Relaxed surfaces of PdTa2Te4 (P-3m1)

Miller indices refer to the conventional cell with roughly a = 3.7 Å, c = 13.6 Å. A slab's termination, or an adsorbate's site, needn't be the most stable one. Unless it was free, the lattice is the bulk crystal's, which may come from another functional.

A (0001) slab (PdTa2Te4), relaxed in RPBE:
7
Lattice="3.78 0 0 -1.89 3.2736 0 0 0 25.4637" pbc="T T F"
Te 1.89 1.091 7.338
Ta 0 0 9.166
Te 1.89 1.091 10.927
Pd 0 0 12.732
Te 0 2.182 14.537
Ta 0 0 16.297
Te 0 2.182 18.125

A (0001) slab with H added as an adsorbate (HPd3Ta6Te12), relaxed in RPBE with the first 12 atoms held:
22
Lattice="0 6.5471 0 -5.67 3.2736 0 0 0 25.4637" pbc="T T F"
Te -1.89 1.091 6.088
Te -3.78 4.365 6.088
Te 0 4.365 6.088
Ta 0 0 7.916
Ta -1.89 3.274 7.916
Ta -3.78 6.547 7.916
Te -1.89 1.091 9.677
Te -3.78 4.365 9.677
Te 0 4.365 9.677
Pd 0 0 11.482
Pd -1.89 3.274 11.482
Pd -3.78 6.547 11.482
Te -5.665 5.427 13.35
Te -3.805 2.207 13.353
Te -1.855 5.481 13.355
Ta -1.882 3.28 15.107
Ta -3.777 6.555 15.107
Ta -5.663 3.283 15.236
Te -3.662 2.126 16.958
H -5.661 3.284 17.022
Te -1.995 5.4 16.957
Te -5.664 5.593 16.96

A (0001) slab with H added as an adsorbate (HPd3Ta6Te12), relaxed in RPBE with the first 12 atoms held:
22
Lattice="0 6.5471 0 -5.67 3.2736 0 0 0 25.4637" pbc="T T F"
Te -1.89 1.091 6.088
Te -3.78 4.365 6.088
Te 0 4.365 6.088
Ta 0 0 7.916
Ta -1.89 3.274 7.916
Ta -3.78 6.547 7.916
Te -1.89 1.091 9.677
Te -3.78 4.365 9.677
Te 0 4.365 9.677
Pd 0 0 11.482
Pd -1.89 3.274 11.482
Pd -3.78 6.547 11.482
Te -3.78 2.182 13.274
Te -1.89 5.456 13.274
Te 0 2.182 13.497
Ta -2.059 3.371 15.126
Ta 0 6.352 15.126
Ta -3.611 6.645 15.126
Te 0 2.182 16.68
Te -3.78 2.182 17.025
Te -1.89 5.456 17.025
H 0 2.182 18.39

A (0001) slab with H added as an adsorbate (HPd3Ta6Te12), relaxed in RPBE with the first 12 atoms held:
22
Lattice="0 6.5471 0 -5.67 3.2736 0 0 0 25.4637" pbc="T T F"
Te -1.89 1.091 6.088
Te -3.78 4.365 6.088
Te 0 4.365 6.088
Ta 0 0 7.916
Ta -1.89 3.274 7.916
Ta -3.78 6.547 7.916
Te -1.89 1.091 9.677
Te -3.78 4.365 9.677
Te 0 4.365 9.677
Pd 0 0 11.482
Pd -1.89 3.274 11.482
Pd -3.78 6.547 11.482
Te -3.832 2.213 13.365
Te -1.89 5.395 13.365
Te -5.618 5.486 13.365
Ta -0.078 0.045 15.185
H -1.89 1.091 15.184
Ta -1.89 3.183 15.185
Ta -3.702 6.592 15.185
Te -3.839 2.217 17.019
Te -1.89 5.388 17.019
Te -5.611 5.49 17.019

A (0001) slab with O2H added as an adsorbate (HO2Pd3Ta6Te12), relaxed in RPBE with the first 12 atoms held:
24
Lattice="0 6.5471 0 -5.67 3.2736 0 0 0 25.4637" pbc="T T F"
Te -1.89 1.091 6.088
Te -3.78 4.365 6.088
Te 0 4.365 6.088
Ta 0 0 7.916
Ta -1.89 3.274 7.916
Ta -3.78 6.547 7.916
Te -1.89 1.091 9.677
Te -3.78 4.365 9.677
Te 0 4.365 9.677
Pd 0 0 11.482
Pd -1.89 3.274 11.482
Pd -3.78 6.547 11.482
Te -3.78 2.183 13.26
Te -1.892 5.456 13.262
Te -0.002 2.184 13.541
Ta -2.088 3.386 15.127
Ta -3.587 6.661 15.126
Ta -5.669 9.591 15.128
Te -0.002 2.162 16.616
Te -3.78 2.182 17.039
Te -1.894 5.46 17.036
O -5.65 5.102 18.738
O -5.622 6.334 19.505
H -0.889 3.133 19.781
